Relaxed structures: amorphous Ti50Zr35Ta15 oxide

A learned potential made each cell by melting and quenching, and DFT then relaxed it at 0 K.

A cell of the glass, with its volume free (O66Ta4Ti16Zr12), relaxed in r2SCAN+rVV10:
98
Lattice="10.3901 0 0 0 10.3901 0 0 0 10.3901" pbc="T T T"
Ti 0.763 1.564 0.041
Ti 5.715 8.424 0.028
Ti 6.495 3.591 0.117
O 8.61 9.23 0.242
Zr 7.745 0.628 0.337
O 3.922 8.126 0.46
O 0.243 3.31 0.588
O 4.438 0.695 0.715
O 3.447 4.51 0.791
Ti 2.852 6.376 0.769
O 8.478 4.503 0.923
O 9.518 7.001 1.122
O 9.402 1.431 1.284
O 1.282 5.451 1.336
O 5.97 4.839 1.441
O 6.856 2.275 1.466
O 1.76 1.163 1.792
Zr 2.099 3.329 1.767
Zr 7.339 6.31 1.798
O 1.13 8.572 1.931
O 6.108 7.927 1.98
Ti 9.037 3.074 2.087
O 6.793 10.341 2.099
Ta 5.15 1.067 2.359
O 3.782 6.425 2.421
O 4.274 2.741 2.457
Ti 2.082 9.919 2.69
Ti 10.214 7.452 2.8
O 4.116 9.886 2.89
O 0.188 3.459 3.05
Zr 4.66 4.675 3.123
O 8.799 6.132 3.273
O 9.038 8.671 3.454
O 2.6 4.237 3.555
Zr 4.63 7.904 3.559
O 7.905 3.627 3.733
O 6.252 5.983 3.818
O 0.985 6.378 3.863
Zr 7.575 9.887 3.947
O 0.787 10.299 3.872
O 8.689 1.17 4.129
O 2.698 8.447 4.217
O 6.06 1.254 4.311
Ti 0.981 4.564 4.392
O 3.075 1.308 4.585
O 5.899 8.786 4.915
Ti 7.697 2.36 5.016
O 4.939 3.773 4.987
Ti 8.187 5.625 4.965
O 3.965 6.406 5.017
Ta 1.31 0.959 5.319
O 9.695 4.766 5.441
O 1.035 2.819 5.549
Ta 2.027 7.167 5.536
O 0.411 8.079 5.778
Zr 4.552 1.876 5.898
O 7.782 9.835 6.031
O 1.623 5.276 6.092
Ti 5.186 5.385 6.08
O 8.492 7.047 6.117
O 7.12 4.835 6.39
O 10.238 0.174 6.455
O 8.883 2.654 6.569
O 2.28 0.195 6.726
O 6.463 2.34 6.661
Ti 9.307 8.798 6.652
O 5.936 6.988 6.886
Ta 6.169 8.915 6.903
O 5.107 0.145 7.102
Zr 0.258 3.813 7.208
O 2.695 7.713 7.206
O 4.291 4.781 7.393
O 3.655 2.303 7.687
Ti 7.588 3.229 7.797
O 7.702 8.505 7.995
Ti 0.981 0.038 8.075
Zr 7.657 6.337 8.141
O 10.309 8.858 8.213
O 9.119 4.554 8.289
O 0.514 1.826 8.474
O 4.96 8.416 8.593
O 1.34 4.533 8.81
O 6.741 4.63 8.945
Ti 3.138 8.005 8.946
O 2.744 9.913 8.996
Zr 4.295 0.839 9.078
Zr 3.389 4.04 9.077
O 9.387 6.824 9.127
O 7.704 2.243 9.368
O 3.56 6.126 9.422
O 6.18 10.184 9.704
O 5.053 2.832 9.761
O 1.492 7.386 9.994
O 2.48 2.329 10.129
O 6.807 6.981 10.115
Ti 10.113 8.389 10.113
O 0.535 10.194 10.057
Zr 10.287 5.296 10.208

A cell of the glass, with its volume free (O69Ta6Ti16Zr11), relaxed in r2SCAN+rVV10:
102
Lattice="10.6697 0 0 0 10.6697 0 0 0 10.6697" pbc="T T T"
Zr 1.471 8.87 0.002
O 7.719 2.934 0.103
O 9.588 0.894 0.184
Ti 3.583 6.316 0.238
Zr 5.421 3.353 0.312
O 10.227 8.26 0.311
O 5.852 9.994 0.546
Zr 7.625 0.631 0.755
O 5.055 7.273 0.776
O 7.852 7.579 0.816
Ta 8.502 4.613 0.883
O 6.498 4.948 1.075
O 10.084 3.687 1.233
O 5.977 1.705 1.429
Ti 0.038 2.027 1.373
O 2.811 8.003 1.411
O 1.294 10.288 1.384
Ti 4.459 9.096 1.48
O 1.725 2.885 1.682
O 2.976 5.615 2.045
O 8.49 9.934 2.118
O 8.684 1.733 2.247
O 4.373 3.444 2.189
Zr 6.502 6.736 2.214
Zr 9.349 7.986 2.29
O 3.879 0.012 2.438
O 8.597 5.777 2.358
O 0.483 7.089 2.516
O 5.422 8.531 2.907
Ta 2.557 3.879 2.956
Ti 2.114 7.065 3.029
O 0.275 1.331 3.176
Zr 4.935 1.67 3.169
Zr 1.926 10.669 3.277
O 7.703 7.778 3.539
Ta 9.227 0.433 3.566
O 10.568 9.565 3.712
O 6.561 0.516 3.848
O 2.9 2.033 3.772
O 1.057 4.742 3.815
O 5.504 5.901 3.8
O 2.552 8.777 3.856
O 6.233 3.153 4.285
Zr 6.547 9.131 4.596
O 3.581 4.093 4.859
O 2.133 6.694 4.887
O 8.471 9.806 4.857
O 8.75 1.789 4.954
Ti 5.359 4.631 4.967
O 10.016 7.185 5.155
Ti 0.45 5.763 5.314
O 4.544 9.407 5.331
O 2.447 0.414 5.417
Ti 6.857 1.761 5.462
O 4.806 1.606 5.658
Ti 2.937 8.278 5.722
Ti 9.94 8.981 5.737
Ti 2.877 2.493 5.838
O 1.148 2.769 5.755
O 10.536 0.256 6.132
O 6.443 7.95 6.244
O 1.132 8.823 6.271
O 6.612 0.091 6.41
O 9.957 4.58 6.392
Zr 9.861 2.41 6.604
O 6.048 5.168 6.601
O 3.873 6.926 6.703
Ti 4.589 10.628 6.69
O 7.467 2.704 6.871
O 1.128 6.019 7.076
Ta 1.565 10.643 7.064
O 8.813 9.138 7.228
O 3.139 9.419 7.328
O 3.127 3.767 7.473
Ta 5.832 6.77 7.55
O 3.15 1.207 7.653
O 0.772 1.744 7.942
O 8.95 1.004 8.12
Zr 2.845 5.685 8.141
Ti 7.642 10.216 8.073
Ta 10.277 5.228 8.306
O 5.468 9.887 8.303
O 9.299 3.493 8.495
O 9.956 7.079 8.509
O 7.231 7.101 8.742
Ti 7.482 2.748 8.792
O 0.852 9.994 8.945
O 6.066 3.74 9.027
O 4.58 6.402 9.03
O 1.159 4.508 9.099
Zr 2.515 2.735 9.199
Ti 10.468 0.811 9.292
O 6.747 1.076 9.404
O 8.144 9.578 9.735
Ti 4.873 0.078 9.829
O 2.225 6.954 9.831
Ti 8.681 7.737 9.801
O 4.129 1.837 10.08
O 9.085 5.538 10.067
O 1.007 1.862 10.311
O 3.546 4.453 10.255
O 3.48 9.743 10.353

A cell of the glass, with its volume free (O69Ta6Ti16Zr11), relaxed in r2SCAN+rVV10:
102
Lattice="10.7575 0 0 0 10.7575 0 0 0 10.7575" pbc="T T T"
Ti 7.463 2.358 0.073
O 5.813 3.32 0.169
O 4.84 7.13 0.395
Zr 4.528 5.058 0.534
Ta 4.37 10.219 0.51
O 0.411 8.675 0.638
Zr 7.926 9.225 0.579
O 8.54 3.754 0.706
Zr 8.04 5.808 0.677
Zr 10.567 0.291 0.822
O 2.911 8.957 0.764
O 0.73 4.506 1.164
O 5.885 9.284 1.238
O 7.212 1.119 1.409
O 6.248 5.612 1.653
O 10.501 2.055 1.819
O 9.067 10.071 1.938
Ti 5.698 7.44 1.999
O 7.634 7.629 2.026
Ti 9.873 3.637 2.146
O 3.959 0.139 2.24
O 9.274 5.672 2.222
Ti 1.423 8.645 2.156
O 3.582 4.591 2.331
O 1.937 6.87 2.63
O 0.728 10.397 2.576
Ti 1.758 5.003 2.805
O 5.527 2.212 3.054
Ti 7.025 1.284 3.239
O 10.543 8.135 3.246
O 8.285 2.894 3.255
O 4.667 7.21 3.469
O 2.677 9.146 3.562
O 2.095 3.107 3.676
O 0.028 4.345 3.653
Zr 8.85 6.977 3.757
Ti 10.014 9.96 3.817
Zr 4.137 3.306 3.907
Ti 4.072 10.389 4.013
O 5.987 10.394 4.062
O 8.451 0.229 4.241
O 5.616 4.661 4.375
O 6.987 7.582 4.528
O 2.055 5.44 4.605
Zr 2.735 7.442 4.67
O 3.683 1.237 4.763
O 8.359 5.282 4.936
Ti 5.725 6.288 5.006
Ta 8.438 3.39 5.108
O 9.088 8.686 5.059
Ta 1.099 3.612 5.322
O 0.346 10.385 5.252
O 6.897 2.163 5.361
O 10.094 2.643 5.356
Zr 7.342 9.589 5.458
O 3.952 9.157 5.693
O 4.075 6.449 5.818
O 3.341 3.642 5.945
O 1.377 7.902 6.188
O 0.337 4.957 6.355
O 1.408 2.245 6.689
Zr 3.468 1.644 6.77
O 6.151 5.737 6.868
Ti 0.66 9.715 6.861
O 6.306 8.657 7.014
O 7.793 0.214 7.055
O 5.14 0.381 7.127
O 8.056 3.512 7.116
Ti 6.554 1.65 7.193
Zr 4.049 5.15 7.444
O 9.198 6.346 7.388
Ti 4.671 9.062 7.443
O 2.11 10.667 7.447
Zr 0.534 6.549 7.523
O 5.036 2.872 7.654
Ta 7.773 5.276 7.712
O 10.349 0.382 7.904
O 10.331 8.505 7.961
O 2.157 5.244 8.221
O 4.064 7.324 8.187
Ta 1.022 1.462 8.603
O 2.948 1.952 8.71
Ti 8.479 0.256 8.901
O 7.139 1.823 8.971
O 1.605 7.965 9.133
O 4.744 4.792 9.243
O 0.542 3.183 9.266
O 4.235 9.434 9.411
O 7.529 5.208 9.515
Ti 4.432 2.732 9.611
O 0.05 6.057 9.616
O 7.162 10.044 9.646
Ti 3.241 7.771 9.837
Ti 10.467 8.123 9.812
Ta 1.396 4.719 10.106
O 9.574 9.836 10.057
O 1.272 0.559 10.222
O 9.116 1.414 10.306
O 4.687 1.108 10.463
O 8.735 7.505 10.478
O 3.055 3.572 10.586
O 2.69 6.08 10.701

A cell of the glass, with its volume free (O66Ta4Ti16Zr12), relaxed in r2SCAN+rVV10:
98
Lattice="10.6244 0 0 0 10.6244 0 0 0 10.6244" pbc="T T T"
O 3.36 4.443 0.022
Zr 8.226 5.535 0.142
O 2.628 1.868 0.219
O 4.535 7.427 0.242
Zr 9.543 2.155 0.306
O 0.613 3.199 0.26
O 9.929 6.702 0.571
O 3.547 10.181 0.897
O 8.11 0.611 1.025
O 0.001 0.468 1.057
Ti 2.146 3.831 1.35
O 8.811 3.946 1.287
O 7.119 6.743 1.265
O 1.602 8.437 1.389
O 5.234 1.312 1.499
O 6.253 9.312 1.484
O 1.281 5.288 1.683
Zr 1.839 0.447 1.788
Ti 5.541 7.463 1.76
Zr 0.519 7.071 2.242
O 1.494 2.364 2.51
O 9.436 8.536 2.462
O 3.621 3.693 2.599
Ta 4.991 10.471 2.629
O 6.543 3.886 2.69
Zr 9.338 10.558 2.652
O 4.331 8.599 2.914
O 9.418 2.06 3.011
O 4.659 6.194 2.957
O 8.946 5.875 3.201
Zr 8.523 3.859 3.314
O 3.261 0.294 3.384
Ta 5.007 4.392 3.546
O 0.627 0.226 3.588
O 2.048 6.257 3.803
Ti 8.623 7.519 3.817
O 6.803 7.875 3.814
O 5.96 0.412 4.078
Ti 0.495 2.211 4.102
Ti 3.403 7.487 4.07
O 0.051 4.058 4.227
O 10.553 7.498 4.485
O 8.572 10.228 4.51
O 2.213 8.808 4.632
O 2.123 1.917 5.042
O 7.492 2.745 4.979
O 6.272 5.472 4.984
Ti 2.288 10.615 5.064
O 4.805 3.387 5.222
Ti 1.143 5.278 5.182
O 4.454 7.367 5.508
Zr 7.345 0.712 5.557
O 8.313 7.219 5.701
Ta 6.337 7.527 5.713
O 10.157 1.837 5.761
Ti 0.674 8.249 5.992
Ti 6.665 4.05 6.062
O 2.387 4.391 6.081
O 3.574 0.165 6.302
O 6.417 9.374 6.303
O 0.771 10.127 6.328
O 1.927 7.008 6.417
Zr 3.525 2.345 6.526
O 0.021 5.511 6.637
O 8.245 4.637 6.652
O 5.66 1.302 7.053
Ti 9.049 6.182 7.146
Ti 10.574 1.012 7.257
O 8.237 1.158 7.458
O 1.609 1.73 7.507
O 6.487 6.782 7.464
O 10.162 7.97 7.462
O 6.038 3.689 7.771
Zr 5.189 9.967 7.928
Zr 2.175 5.669 7.968
O 4.157 5.717 8.337
O 4.043 8.274 8.347
O 3.364 3.17 8.376
Ta 6.929 2.133 8.556
O 0.964 4.258 8.654
O 8.916 6.251 8.97
Ti 5.454 7.041 9.031
O 3.752 0.074 9.133
O 10.406 1.634 9.096
Ti 1.486 2.684 9.198
O 6.332 8.686 9.274
O 6.424 0.44 9.432
O 1.694 6.995 9.415
Ti 4.682 4.271 9.461
Zr 10.401 7.946 9.543
O 1.103 9.495 9.491
O 8.173 3.067 9.592
O 5.421 2.587 9.902
O 6.174 5.431 9.879
Zr 2.824 8.758 10.036
O 8.853 9.142 10.103
Ti 4.282 1.19 10.524
Ti 7.325 9.822 10.596

A cell of the glass, with its volume free (O69Ta6Ti16Zr11), relaxed in r2SCAN+rVV10:
102
Lattice="10.6262 0 0 0 10.6262 0 0 0 10.6262" pbc="T T T"
O 9.635 8.748 0
O 1.592 2.266 0.404
O 9.458 5.946 0.357
Ta 2.813 6.248 0.512
Zr 3.711 2.449 0.551
O 2.506 8.493 0.659
O 7.521 3.288 0.923
O 9.643 0.684 1.031
O 7.607 7.863 1.153
O 3.586 4.406 1.263
O 4.8 9.516 1.351
O 7.365 0.268 1.622
O 1.389 5.748 1.733
Ti 0.987 0.907 1.805
O 10.056 3.693 1.783
O 5.074 1.672 2.008
Zr 8.792 9.313 1.988
Ta 10.181 5.505 2.074
Zr 8.691 2.237 2.205
O 2.694 1.545 2.31
O 3.586 6.836 2.261
Ti 5.818 0.084 2.482
O 1.237 9.884 2.539
O 5.748 5.618 2.596
Zr 3.119 8.842 2.643
Ti 6.861 6.926 2.749
O 10.092 7.71 2.664
O 8.359 5.836 2.781
O 10.587 1.557 3.252
Zr 3.883 4.981 3.31
O 6.995 8.96 3.318
O 3.89 10.448 3.635
O 8.102 3.642 3.839
O 8.13 1.284 3.935
Ti 3.806 1.819 3.855
O 2.458 3.392 3.962
O 9.272 9.738 4.014
O 4.985 3.297 4.107
O 10.442 5.13 4.124
O 2.103 8.039 4.154
O 5.801 0.773 4.432
O 4.471 8.26 4.399
Zr 0.219 8.462 4.424
O 7.272 6.87 4.645
Ti 8.348 5.262 4.693
O 2.379 5.732 4.807
Ti 1.216 4.235 5.016
Zr 9.795 1.008 5.112
Zr 6.872 2.497 5.087
O 4.699 5.86 5.059
Ti 7.774 8.705 5.09
Ti 4.708 10.026 5.385
O 3.538 1.242 5.62
Ta 3.33 7.289 5.624
O 9.421 7.622 5.641
O 6.851 4.571 5.69
O 0.603 10.192 5.674
O 0.337 2.728 5.818
O 6.165 8.852 6.006
O 8.519 2.151 6.33
O 9.17 5.124 6.439
O 3.289 9.203 6.367
O 1.308 7.658 6.495
O 8.272 9.967 6.471
Ta 5.162 4.762 6.583
O 5.623 2.828 6.818
O 3.383 3.875 6.85
O 0.96 5.049 6.938
Ti 10.329 6.592 6.981
O 5.425 0.255 7.156
Ti 1.569 9.647 7.199
O 4.292 6.668 7.295
Zr 4.058 1.718 7.534
Zr 9.742 3.396 7.477
Ti 6.83 9.71 7.709
O 2.112 0.706 7.795
Ti 2.21 4.355 8.276
O 5.922 5.131 8.274
O 0.093 9.343 8.369
O 10.19 1.448 8.512
O 9.651 6.814 8.555
O 7.263 7.833 8.577
O 5.204 8.933 8.739
O 8.203 3.54 8.798
O 0.667 3.515 8.889
Ti 5.624 6.952 8.889
O 2.523 8.948 8.867
O 2.959 2.705 9.036
O 7.564 10.61 9.102
Ti 1.311 1.663 9.306
O 3.106 5.247 9.484
Zr 9.452 0.002 9.626
O 5.329 2.992 9.913
Ti 0.983 8.601 9.95
O 3.935 0.568 9.972
Ta 6.875 4.022 9.977
O 1.276 6.837 10.038
Ti 8.457 7.133 10.111
Ta 4.004 9.332 10.109
O 6.887 5.966 10.247
O 4.471 7.214 10.333
O 1 0 10.39
